Relaxed structures from a DFT study of these cases:
- H2 adsorbed on amorphous Al2O3 with 7.2 OH per nm², carrying the product of O-H* + Ru(EtCp)2 → O-Ru(EtCp)* + EtCpH
- the reaction Ru(EtCp)* + H2 → RuH(EtCp)* + H* (with that H on an atom that held the fragment) on amorphous Al2O3 with 7.2 OH per nm², carrying the product of O-H* + Ru(EtCp)2 → O-Ru(EtCp)* + EtCpH
- the reaction Ru(EtCp)* + H2 → RuH* + EtCpH on amorphous Al2O3 with 7.2 OH per nm², carrying the product of O-H* + Ru(EtCp)2 → O-Ru(EtCp)* + EtCpH

They can include metastable forms and reference structures, such as a clean host or a free molecule. Learned potentials proposed many of the starting structures, and made any amorphous part.

A slab (Al36H14O61Ru), relaxed in r2SCAN+rVV10 with the first 52 atoms held:
112
Lattice="10.3634 0 0 -0.0736 10.699 0 0 0 30" pbc="T T F"
H 0.559 4.656 6
H 9.607 0.713 6.198
H 5.632 10.403 6.731
O 0.467 5.129 6.828
O 9.748 10.666 6.761
H 9.216 6.821 7.071
O 5.081 10.394 7.52
H 5.85 3.325 7.611
H 1.074 0.032 7.696
O 8.667 6.339 7.703
O 9.895 2.857 7.856
O 7.309 9.059 7.923
O 7.394 1.112 8.008
O 5.21 2.731 8.013
O 2.407 3.369 8.13
Al 9.449 4.684 8.081
Al 1.776 5.05 8.104
O 2.843 6.349 8.106
Al 8.641 10.293 8.097
O 1.708 0.529 8.281
Al 1.059 2.227 8.485
Al 5.694 1.061 8.626
O 7.882 4.029 8.639
O 9.609 8.793 8.656
Al 8.473 2.212 8.85
Al 5.698 9.097 8.78
Al 8.071 7.672 8.858
O 3.776 9.044 9.201
Al 3.864 3.176 9.336
O 0.419 4.942 9.326
O 9.387 0.712 9.424
Al 3.141 7.388 9.432
O 4.031 1.361 9.509
O 6.329 7.542 9.528
Al 2.936 10.63 9.5
O 5.972 10.427 9.972
Al 6.879 4.149 10.114
O 0.801 2.328 10.245
O 5.134 4.168 10.174
Al 10.305 8.272 10.16
O 1.593 7.613 10.329
O 9.011 7.104 10.36
O 7.605 2.534 10.503
O 2.728 4.054 10.619
Al 0.226 0.58 10.739
O 4.096 6.629 10.674
Al 0.954 4.024 10.782
O 1.936 10.629 10.955
O 7.274 5.504 11.122
Al 5.875 6.843 11.183
O 9.971 9.604 11.252
Al 4.009 4.947 11.604
Al 5.886 10.116 11.634
Al 8.894 5.936 11.703
O 10.054 4.562 11.942
Al 8.011 1.817 12.089
Al 1.991 7.266 12.086
O 9.729 1.314 12.209
O 6.377 8.456 12.201
O 4.39 10.543 12.485
O 6.86 0.564 12.59
O 2.489 5.649 12.579
O 5.231 5.967 12.623
O 4.54 3.53 12.744
O 0.27 7.418 12.659
Al 2.556 10.401 12.687
Al 10.114 9.124 12.898
O 2.726 8.545 13.061
O 7.626 3.13 13.164
O 2.342 1.42 13.33
O 8.619 5.926 13.517
O 0.879 10.245 13.534
Al 0.394 1.226 13.714
Al 3.479 2.619 13.816
Al 6.029 3.397 13.761
Al 9.69 4.362 13.816
Al 7.084 8.523 13.883
Al 5.384 0.218 14.008
O 8.831 8.628 13.963
O 0.377 2.957 14.185
Al 2.282 5.372 14.332
Al 5.127 6.19 14.327
O 5.09 1.926 14.528
O 0.561 5.523 14.547
Al 9.964 7.041 14.467
H 1.245 3.261 14.61
O 2.711 3.78 14.823
O 6.498 7.172 14.81
O 6.661 10.016 14.804
O 9.424 0.983 14.944
O 6.049 4.761 14.888
O 3.49 6.61 14.88
Al 2.836 8.362 14.944
O 3.934 9.985 14.883
Al 7.648 5.633 15.098
O 0.967 8.07 15.174
O 8.644 4.109 15.334
Al 8.114 10.649 15.685
O 8.861 6.726 15.943
H 3.953 10.065 15.858
Al 9.028 2.491 15.983
H 0.729 8.545 15.981
H 8.607 7.579 16.358
O 7.621 1.449 16.533
Ru 5.689 1.711 16.53
O 3.013 8.696 16.68
O 8.668 9.36 16.723
H 5.483 3.224 16.773
O 10.204 2.535 17.225
H 2.867 8.015 17.334
H 0.191 3.364 17.545
H 8.835 9.585 17.641

A slab (Al36H14O61Ru), relaxed in r2SCAN+rVV10 with the first 52 atoms held:
112
Lattice="10.3634 0 0 -0.0736 10.699 0 0 0 30" pbc="T T F"
H 0.559 4.656 6
H 9.607 0.713 6.198
H 5.632 10.403 6.731
O 0.467 5.129 6.828
O 9.748 10.666 6.761
H 9.216 6.821 7.071
O 5.081 10.394 7.52
H 5.85 3.325 7.611
H 1.074 0.032 7.696
O 8.667 6.339 7.703
O 9.895 2.857 7.856
O 7.309 9.059 7.923
O 7.394 1.112 8.008
O 5.21 2.731 8.013
O 2.407 3.369 8.13
Al 9.449 4.684 8.081
Al 1.776 5.05 8.104
O 2.843 6.349 8.106
Al 8.641 10.293 8.097
O 1.708 0.529 8.281
Al 1.059 2.227 8.485
Al 5.694 1.061 8.626
O 7.882 4.029 8.639
O 9.609 8.793 8.656
Al 8.473 2.212 8.85
Al 5.698 9.097 8.78
Al 8.071 7.672 8.858
O 3.776 9.044 9.201
Al 3.864 3.176 9.336
O 0.419 4.942 9.326
O 9.387 0.712 9.424
Al 3.141 7.388 9.432
O 4.031 1.361 9.509
O 6.329 7.542 9.528
Al 2.936 10.63 9.5
O 5.972 10.427 9.972
Al 6.879 4.149 10.114
O 0.801 2.328 10.245
O 5.134 4.168 10.174
Al 10.305 8.272 10.16
O 1.593 7.613 10.329
O 9.011 7.104 10.36
O 7.605 2.534 10.503
O 2.728 4.054 10.619
Al 0.226 0.58 10.739
O 4.096 6.629 10.674
Al 0.954 4.024 10.782
O 1.936 10.629 10.955
O 7.274 5.504 11.122
Al 5.875 6.843 11.183
O 9.971 9.604 11.252
Al 4.009 4.947 11.604
Al 5.885 10.114 11.634
Al 8.895 5.936 11.703
O 10.054 4.561 11.942
Al 8.01 1.816 12.089
Al 1.991 7.266 12.086
O 9.728 1.313 12.209
O 6.379 8.456 12.206
O 4.391 10.541 12.485
O 6.859 0.562 12.591
O 2.49 5.65 12.58
O 5.233 5.967 12.624
O 4.533 3.534 12.739
O 0.269 7.417 12.659
Al 2.557 10.4 12.686
Al 10.114 9.122 12.898
O 2.726 8.545 13.062
O 7.619 3.13 13.16
O 2.344 1.417 13.332
O 8.622 5.922 13.519
O 0.879 10.243 13.534
Al 0.398 1.226 13.712
Al 3.483 2.615 13.816
Al 6.021 3.399 13.75
Al 9.695 4.36 13.816
Al 7.085 8.528 13.89
Al 5.392 0.225 14.005
O 8.833 8.626 13.967
O 0.386 2.958 14.177
Al 2.286 5.37 14.332
Al 5.13 6.19 14.328
O 5.085 1.927 14.524
O 0.564 5.523 14.549
Al 9.965 7.038 14.468
H 1.255 3.261 14.603
O 2.715 3.778 14.823
O 6.501 7.171 14.812
O 6.673 10.026 14.813
O 9.432 0.986 14.948
O 6.049 4.757 14.888
O 3.492 6.61 14.882
Al 2.838 8.362 14.944
O 3.951 9.98 14.884
Al 7.651 5.625 15.098
O 0.968 8.068 15.176
O 8.649 4.1 15.334
Al 8.133 10.647 15.698
O 8.864 6.718 15.944
H 3.968 10.05 15.859
Al 9.053 2.491 16
H 0.72 8.559 15.971
H 8.612 7.57 16.361
O 7.671 1.436 16.581
Ru 5.724 1.716 16.595
O 3.017 8.704 16.679
O 8.693 9.349 16.723
H 5.603 3.237 16.842
O 10.25 2.565 17.221
H 2.849 8.029 17.335
H 0.276 3.401 17.474
H 8.849 9.568 17.643

A slab (Al36H14O61Ru), relaxed in r2SCAN+rVV10 with the first 52 atoms held:
112
Lattice="10.3634 0 0 -0.0736 10.699 0 0 0 30" pbc="T T F"
H 0.559 4.656 6
H 9.607 0.713 6.198
H 5.632 10.403 6.731
O 0.467 5.129 6.828
O 9.748 10.666 6.761
H 9.216 6.821 7.071
O 5.081 10.394 7.52
H 5.85 3.325 7.611
H 1.074 0.032 7.696
O 8.667 6.339 7.703
O 9.895 2.857 7.856
O 7.309 9.059 7.923
O 7.394 1.112 8.008
O 5.21 2.731 8.013
O 2.407 3.369 8.13
Al 9.449 4.684 8.081
Al 1.776 5.05 8.104
O 2.843 6.349 8.106
Al 8.641 10.293 8.097
O 1.708 0.529 8.281
Al 1.059 2.227 8.485
Al 5.694 1.061 8.626
O 7.882 4.029 8.639
O 9.609 8.793 8.656
Al 8.473 2.212 8.85
Al 5.698 9.097 8.78
Al 8.071 7.672 8.858
O 3.776 9.044 9.201
Al 3.864 3.176 9.336
O 0.419 4.942 9.326
O 9.387 0.712 9.424
Al 3.141 7.388 9.432
O 4.031 1.361 9.509
O 6.329 7.542 9.528
Al 2.936 10.63 9.5
O 5.972 10.427 9.972
Al 6.879 4.149 10.114
O 0.801 2.328 10.245
O 5.134 4.168 10.174
Al 10.305 8.272 10.16
O 1.593 7.613 10.329
O 9.011 7.104 10.36
O 7.605 2.534 10.503
O 2.728 4.054 10.619
Al 0.226 0.58 10.739
O 4.096 6.629 10.674
Al 0.954 4.024 10.782
O 1.936 10.629 10.955
O 7.274 5.504 11.122
Al 5.875 6.843 11.183
O 9.971 9.604 11.252
Al 4.009 4.947 11.604
Al 5.887 10.121 11.645
Al 8.89 5.942 11.704
O 10.062 4.575 11.94
Al 8.023 1.812 12.076
Al 1.983 7.273 12.09
O 9.736 1.317 12.211
O 6.358 8.438 12.207
O 4.379 10.517 12.5
O 6.882 0.567 12.567
O 2.496 5.66 12.581
O 5.249 5.935 12.636
O 4.511 3.524 12.714
O 0.267 7.43 12.662
Al 2.532 10.402 12.698
Al 10.083 9.131 12.899
O 7.636 3.153 13.121
O 2.712 8.545 13.08
O 2.324 1.413 13.34
O 8.62 5.934 13.516
O 0.845 10.246 13.553
Al 0.354 1.223 13.742
Al 6.014 3.304 13.66
Al 3.48 2.597 13.82
Al 9.721 4.379 13.797
Al 7.062 8.496 13.891
O 8.806 8.598 13.947
Al 5.297 0.202 14.049
O 0.392 2.962 14.184
Al 2.283 5.369 14.329
Al 5.105 6.147 14.333
O 5.064 1.903 14.481
O 0.569 5.542 14.542
Al 9.958 7.056 14.46
H 1.249 3.251 14.624
O 2.752 3.793 14.828
O 6.496 7.098 14.811
O 6.58 9.982 14.768
O 6.02 4.652 14.927
O 3.493 6.601 14.893
O 3.845 10.008 14.925
O 9.339 1.03 14.96
Al 2.819 8.357 14.96
Al 7.676 5.63 15.117
O 0.961 8.073 15.187
O 8.694 4.156 15.299
Al 7.984 0.102 15.675
H 3.847 10.088 15.898
Al 8.956 2.544 15.988
O 8.861 6.761 15.954
H 0.771 8.462 16.05
O 7.385 1.679 16.336
Ru 5.986 3.092 16.357
H 8.559 7.602 16.352
O 2.997 8.646 16.707
O 8.407 9.543 16.768
O 10.089 2.49 17.266
H 2.945 7.937 17.345
H 6.744 3.985 17.414
H 8.846 9.795 17.583
H 10.285 3.257 17.801

A slab (Al36H14O61Ru, net moment 2 μB), relaxed in r2SCAN+rVV10 with the first 52 atoms held:
112
Lattice="10.3634 0 0 -0.0736 10.699 0 0 0 30" pbc="T T F"
H 0.559 4.656 6
H 9.607 0.713 6.198
H 5.632 10.403 6.731
O 0.467 5.129 6.828
O 9.748 10.666 6.761
H 9.216 6.821 7.071
O 5.081 10.394 7.52
H 5.85 3.325 7.611
H 1.074 0.032 7.696
O 8.667 6.339 7.703
O 9.895 2.857 7.856
O 7.309 9.059 7.923
O 7.394 1.112 8.008
O 5.21 2.731 8.013
O 2.407 3.369 8.13
Al 9.449 4.684 8.081
Al 1.776 5.05 8.104
O 2.843 6.349 8.106
Al 8.641 10.293 8.097
O 1.708 0.529 8.281
Al 1.059 2.227 8.485
Al 5.694 1.061 8.626
O 7.882 4.029 8.639
O 9.609 8.793 8.656
Al 8.473 2.212 8.85
Al 5.698 9.097 8.78
Al 8.071 7.672 8.858
O 3.776 9.044 9.201
Al 3.864 3.176 9.336
O 0.419 4.942 9.326
O 9.387 0.712 9.424
Al 3.141 7.388 9.432
O 4.031 1.361 9.509
O 6.329 7.542 9.528
Al 2.936 10.63 9.5
O 5.972 10.427 9.972
Al 6.879 4.149 10.114
O 0.801 2.328 10.245
O 5.134 4.168 10.174
Al 10.305 8.272 10.16
O 1.593 7.613 10.329
O 9.011 7.104 10.36
O 7.605 2.534 10.503
O 2.728 4.054 10.619
Al 0.226 0.58 10.739
O 4.096 6.629 10.674
Al 0.954 4.024 10.782
O 1.936 10.629 10.955
O 7.274 5.504 11.122
Al 5.875 6.843 11.183
O 9.971 9.604 11.252
Al 4.009 4.947 11.604
Al 5.89 10.13 11.646
Al 8.894 5.941 11.707
O 10.049 4.557 11.937
Al 8.034 1.817 12.075
Al 1.984 7.266 12.085
O 9.744 1.313 12.217
O 6.361 8.451 12.211
O 4.393 10.54 12.508
O 6.879 0.584 12.574
O 2.488 5.652 12.578
O 5.243 5.944 12.63
O 0.258 7.402 12.649
O 4.515 3.52 12.709
Al 2.552 10.401 12.693
Al 10.095 9.112 12.898
O 7.666 3.18 13.111
O 2.721 8.54 13.067
O 2.335 1.41 13.356
O 8.593 5.903 13.526
O 0.869 10.225 13.537
Al 6.028 3.352 13.647
Al 0.384 1.2 13.738
Al 3.499 2.596 13.836
Al 9.645 4.328 13.792
Al 7.067 8.51 13.897
O 8.814 8.578 13.944
Al 5.351 0.228 14.051
O 0.345 2.935 14.219
Al 2.254 5.358 14.325
Al 5.088 6.182 14.325
O 5.118 1.935 14.505
O 0.53 5.496 14.533
Al 9.944 7.021 14.456
H 1.214 3.247 14.629
O 2.719 3.779 14.814
O 6.481 7.128 14.816
O 6.634 10.007 14.787
O 5.983 4.703 14.898
O 3.464 6.602 14.884
Al 2.811 8.361 14.948
O 3.898 9.998 14.914
O 9.405 0.951 14.97
Al 7.645 5.63 15.129
O 0.948 8.047 15.168
O 8.622 4.087 15.341
Al 8.078 0.021 15.734
H 3.893 10.067 15.887
Al 9.1 2.469 16.005
O 8.852 6.729 15.952
H 0.715 8.509 15.984
Ru 6.278 3.08 16.343
H 8.582 7.584 16.356
O 7.587 1.549 16.522
O 2.98 8.678 16.687
O 8.529 9.394 16.744
O 10.328 2.525 17.19
H 2.836 7.992 17.337
H 6.957 3.963 17.467
H 0.183 3.329 17.657
H 8.745 9.592 17.657

A slab (Al36C7H22O61Ru), relaxed in r2SCAN+rVV10 with the first 52 atoms held:
127
Lattice="10.3634 0 0 -0.0736 10.699 0 0 0 30" pbc="T T F"
H 0.559 4.656 6
H 9.607 0.713 6.198
H 5.632 10.403 6.731
O 0.467 5.129 6.828
O 9.748 10.666 6.761
H 9.216 6.821 7.071
O 5.081 10.394 7.52
H 5.85 3.325 7.611
H 1.074 0.032 7.696
O 8.667 6.339 7.703
O 9.895 2.857 7.856
O 7.309 9.059 7.923
O 7.394 1.112 8.008
O 5.21 2.731 8.013
O 2.407 3.369 8.13
Al 9.449 4.684 8.081
Al 1.776 5.05 8.104
O 2.843 6.349 8.106
Al 8.641 10.293 8.097
O 1.708 0.529 8.281
Al 1.059 2.227 8.485
Al 5.694 1.061 8.626
O 7.882 4.029 8.639
O 9.609 8.793 8.656
Al 8.473 2.212 8.85
Al 5.698 9.097 8.78
Al 8.071 7.672 8.858
O 3.776 9.044 9.201
Al 3.864 3.176 9.336
O 0.419 4.942 9.326
O 9.387 0.712 9.424
Al 3.141 7.388 9.432
O 4.031 1.361 9.509
O 6.329 7.542 9.528
Al 2.936 10.63 9.5
O 5.972 10.427 9.972
Al 6.879 4.149 10.114
O 0.801 2.328 10.245
O 5.134 4.168 10.174
Al 10.305 8.272 10.16
O 1.593 7.613 10.329
O 9.011 7.104 10.36
O 7.605 2.534 10.503
O 2.728 4.054 10.619
Al 0.226 0.58 10.739
O 4.096 6.629 10.674
Al 0.954 4.024 10.782
O 1.936 10.629 10.955
O 7.274 5.504 11.122
Al 5.875 6.843 11.183
O 9.971 9.604 11.252
Al 4.009 4.947 11.604
Al 5.886 10.13 11.643
Al 8.894 5.936 11.698
O 10.054 4.562 11.939
Al 8.024 1.821 12.084
Al 1.993 7.274 12.084
O 9.736 1.312 12.213
O 6.364 8.449 12.187
O 4.387 10.545 12.506
O 6.865 0.586 12.579
O 2.487 5.655 12.571
O 5.235 5.952 12.622
O 0.276 7.424 12.659
Al 2.548 10.41 12.696
O 4.535 3.523 12.756
Al 10.1 9.125 12.897
O 2.733 8.546 13.069
O 7.662 3.151 13.156
O 2.346 1.416 13.367
O 8.61 5.929 13.508
O 0.87 10.241 13.535
Al 0.374 1.215 13.738
Al 6.042 3.368 13.735
Al 9.669 4.356 13.806
Al 3.498 2.605 13.861
Al 7.067 8.495 13.865
O 8.814 8.6 13.94
Al 5.348 0.226 14.039
O 0.353 2.949 14.202
Al 2.261 5.37 14.314
Al 5.117 6.147 14.326
O 0.543 5.523 14.539
Al 9.951 7.044 14.454
O 5.115 1.929 14.566
H 1.228 3.261 14.605
O 2.689 3.785 14.82
O 6.483 7.14 14.802
O 6.603 9.968 14.753
O 6.045 4.715 14.905
O 3.486 6.588 14.883
Al 2.834 8.353 14.941
O 3.881 10.007 14.922
O 9.4 0.966 14.964
Al 7.642 5.64 15.088
O 0.965 8.063 15.168
O 8.645 4.144 15.34
Al 8.041 0.03 15.653
Al 8.928 2.491 15.941
O 8.844 6.755 15.942
H 3.898 10.113 15.889
H 0.765 8.47 16.02
O 7.388 1.587 16.227
H 8.555 7.609 16.329
O 2.994 8.613 16.698
O 8.455 9.455 16.746
Ru 5.506 2.215 16.793
H 3.764 4.459 17.063
H 2.648 2.029 17.3
O 9.998 2.492 17.292
H 2.9 7.861 17.282
C 4.17 3.63 17.622
H 8.813 9.709 17.598
C 3.591 2.339 17.729
H 10.272 3.327 17.669
H 5.763 9.809 17.725
H 3.381 10.364 18.226
C 5.426 3.614 18.332
H 6.118 4.441 18.414
C 4.491 1.498 18.482
C 5.405 9.875 18.755
C 4.25 0.073 18.853
C 5.617 2.31 18.879
H 5.164 8.863 19.084
H 6.475 1.978 19.444
H 6.228 10.242 19.372
H 3.868 0.064 19.883
